Relaxed structures from a DFT study of the gas-phase ligand exchange Ga(C2H5)3 + Al(CH3)3 → Ga(C2H5)2(CH3) + Al(C2H5)(CH3)2

They can include metastable forms and fragments. Learned potentials proposed many of the starting structures.

A free molecule (5 C, 1 Ga and 13 H atoms, singlet), relaxed in ωB97X-D3(BJ):
19
pbc="F F F"
Ga -0.47 0.265 0.075
C 0.414 1.948 0.616
H 0.073 2.742 -0.074
H 0.012 2.246 1.602
C 1.945 1.888 0.653
H 2.401 2.848 0.949
H 2.304 1.125 1.364
H 2.363 1.619 -0.332
C 0.629 -1.301 -0.429
H 1.329 -0.987 -1.224
H 1.279 -1.545 0.432
C -0.171 -2.533 -0.866
H -0.794 -2.318 -1.75
H 0.476 -3.389 -1.125
H -0.859 -2.872 -0.074
C -2.436 0.106 0.045
H -2.95 1.072 0.165
H -2.766 -0.555 0.865
H -2.782 -0.362 -0.891

The products' complex (1 Al, 9 C, 1 Ga and 24 H atoms, singlet), relaxed in ωB97X-D3(BJ):
35
pbc="F F F"
Ga -0.111 1.04 0.573
C -0.609 -2.534 -0.125
H -0.71 -2.41 0.969
H 0.034 -3.425 -0.256
C -1.991 -2.808 -0.739
H -1.937 -2.926 -1.835
H -2.691 -1.978 -0.542
H -2.464 -3.723 -0.343
C -1.352 0.463 2.003
H -2.007 1.32 2.241
H -2.015 -0.324 1.608
C -0.658 -0.032 3.277
H -1.376 -0.287 4.076
H -0.059 -0.938 3.084
H 0.028 0.726 3.693
C 0.633 2.854 0.347
H 1.206 3.092 1.26
H -0.21 3.567 0.338
C 1.51 3.06 -0.892
H 0.948 2.883 -1.824
H 2.369 2.369 -0.906
H 1.918 4.083 -0.951
Al 0.347 -0.992 -0.88
C 1.662 -0.23 0.608
H 1.929 -1.305 0.633
H 1.693 0.033 1.678
H 2.486 0.296 0.108
C -1.038 0.566 -1.337
H -1.918 1.085 -0.919
H -0.601 1.209 -2.113
H -1.509 -0.291 -1.856
C 1.45 -1.092 -2.491
H 0.87 -1.44 -3.364
H 1.882 -0.113 -2.758
H 2.29 -1.797 -2.365

An intermediate (1 Al, 9 C, 1 Ga and 24 H atoms, singlet), relaxed in ωB97X-D3(BJ):
35
pbc="F F F"
Ga -0.214 -0.384 0.669
C 0.693 -1.54 -0.935
H 1.591 -1.405 -1.577
H 1.149 -2.118 -0.11
C -0.33 -2.405 -1.683
H -1.135 -2.739 -1.012
H 0.134 -3.307 -2.115
H -0.805 -1.852 -2.506
C -2.024 -1.098 0.998
H -1.946 -2.168 1.257
H -2.627 -1.049 0.076
C -2.72 -0.337 2.135
H -3.722 -0.74 2.362
H -2.852 0.73 1.89
H -2.135 -0.381 3.069
C 1.12 -0.137 2.114
H 2.124 -0.39 1.733
H 0.9 -0.884 2.897
C 1.134 1.268 2.727
H 1.407 2.031 1.979
H 1.855 1.359 3.558
H 0.145 1.55 3.128
Al 0.753 0.553 -1.474
C -0.657 1.553 -0.242
H -0.806 1.879 0.8
H -0.141 2.427 -0.686
H -1.646 1.481 -0.718
C -0.03 0.66 -3.263
H 0.479 -0.007 -3.98
H 0.07 1.686 -3.659
H -1.104 0.409 -3.287
C 2.551 1.228 -1.091
H 3.317 0.733 -1.713
H 2.846 1.085 -0.038
H 2.626 2.309 -1.303

An intermediate (1 Al, 9 C, 1 Ga and 24 H atoms, singlet), relaxed in ωB97X-D3(BJ):
35
pbc="F F F"
Ga -0.359 0.518 0.514
C 0.282 -1.556 0.431
H -0.648 -1.757 0.993
H 0.206 -2.362 -0.331
C 1.5 -1.826 1.326
H 1.484 -1.191 2.223
H 1.533 -2.874 1.665
H 2.444 -1.619 0.801
C -2.308 0.65 0.175
H -2.474 0.883 -0.89
H -2.679 1.528 0.734
C -3.116 -0.592 0.568
H -4.2 -0.454 0.417
H -2.971 -0.857 1.629
H -2.818 -1.472 -0.027
C 0.531 1.353 2.065
H 1.624 1.236 1.977
H 0.239 0.811 2.981
C 0.163 2.836 2.198
H 0.48 3.415 1.314
H -0.926 2.976 2.299
H 0.634 3.31 3.077
Al 0.7 -0.633 -1.479
C 2.578 -1.022 -1.86
H 2.794 -2.104 -1.818
H 2.833 -0.689 -2.882
H 3.279 -0.52 -1.173
C -0.727 -1.158 -2.714
H -1.735 -0.963 -2.312
H -0.676 -2.234 -2.955
H -0.652 -0.617 -3.673
C 0.669 1.467 -1.174
H 1.666 1.789 -0.84
H 0.686 1.438 -2.281
H -0.038 2.29 -0.977

The products' complex (1 Al, 9 C, 1 Ga and 24 H atoms, singlet), relaxed in ωB97X-D3(BJ):
35
pbc="F F F"
Ga 1.079 -0.503 -0.002
C 0.535 -2.394 0.215
H 1.261 -3.018 -0.335
H -0.436 -2.548 -0.285
C 0.45 -2.855 1.674
H -0.326 -2.3 2.228
H 0.202 -3.926 1.764
H 1.402 -2.699 2.211
C -2.587 -0.318 0.159
H -3.342 0.212 0.771
H -2.288 -1.193 0.764
C -3.236 -0.797 -1.149
H -4.137 -1.412 -0.982
H -3.542 0.049 -1.789
H -2.537 -1.41 -1.744
C 2.929 0.155 -0.194
H 3.546 -0.297 0.602
H 3.32 -0.263 -1.139
C 3.091 1.679 -0.187
H 2.798 2.114 0.782
H 2.462 2.162 -0.954
H 4.131 1.991 -0.379
Al -1.049 0.883 -0.072
C 0.084 0.286 -1.775
H 0.694 1.124 -2.14
H -0.924 0.409 -2.218
H 0.436 -0.637 -2.264
C -1.221 2.818 -0.291
H -1.691 3.287 0.591
H -1.848 3.078 -1.162
H -0.242 3.305 -0.437
C 0.23 0.675 1.62
H 0.743 -0.063 2.26
H 0.76 1.631 1.726
H -0.747 0.777 2.131

An intermediate (1 Al, 9 C, 1 Ga and 24 H atoms, singlet), relaxed in ωB97X-D3(BJ):
35
pbc="F F F"
Ga -0.515 -0.682 -0.729
C 0.305 -2.479 -0.807
H -0.541 -3.183 -0.913
H 0.876 -2.577 -1.747
C 1.173 -2.887 0.388
H 0.627 -2.789 1.341
H 1.518 -3.933 0.318
H 2.07 -2.254 0.471
C -1.97 -0.147 -1.956
H -2.803 -0.86 -1.82
H -1.611 -0.313 -2.988
C -2.476 1.289 -1.8
H -3.267 1.54 -2.527
H -1.666 2.026 -1.939
H -2.893 1.466 -0.795
C 1.036 0.852 -0.843
H 1.176 1.881 -0.446
H 0.598 1.098 -1.826
C 2.422 0.218 -1.025
H 2.9 0.009 -0.058
H 2.361 -0.736 -1.569
H 3.097 0.877 -1.595
Al 0.18 0.922 1.142
C -1.417 -0.478 1.253
H -2.372 0.044 1.102
H -1.597 -1.562 1.175
H -1.154 -0.363 2.323
C -0.721 2.646 1.364
H 0.008 3.468 1.476
H -1.346 2.653 2.274
H -1.379 2.906 0.518
C 1.624 0.406 2.357
H 1.292 0.526 3.405
H 1.958 -0.637 2.241
H 2.51 1.052 2.235
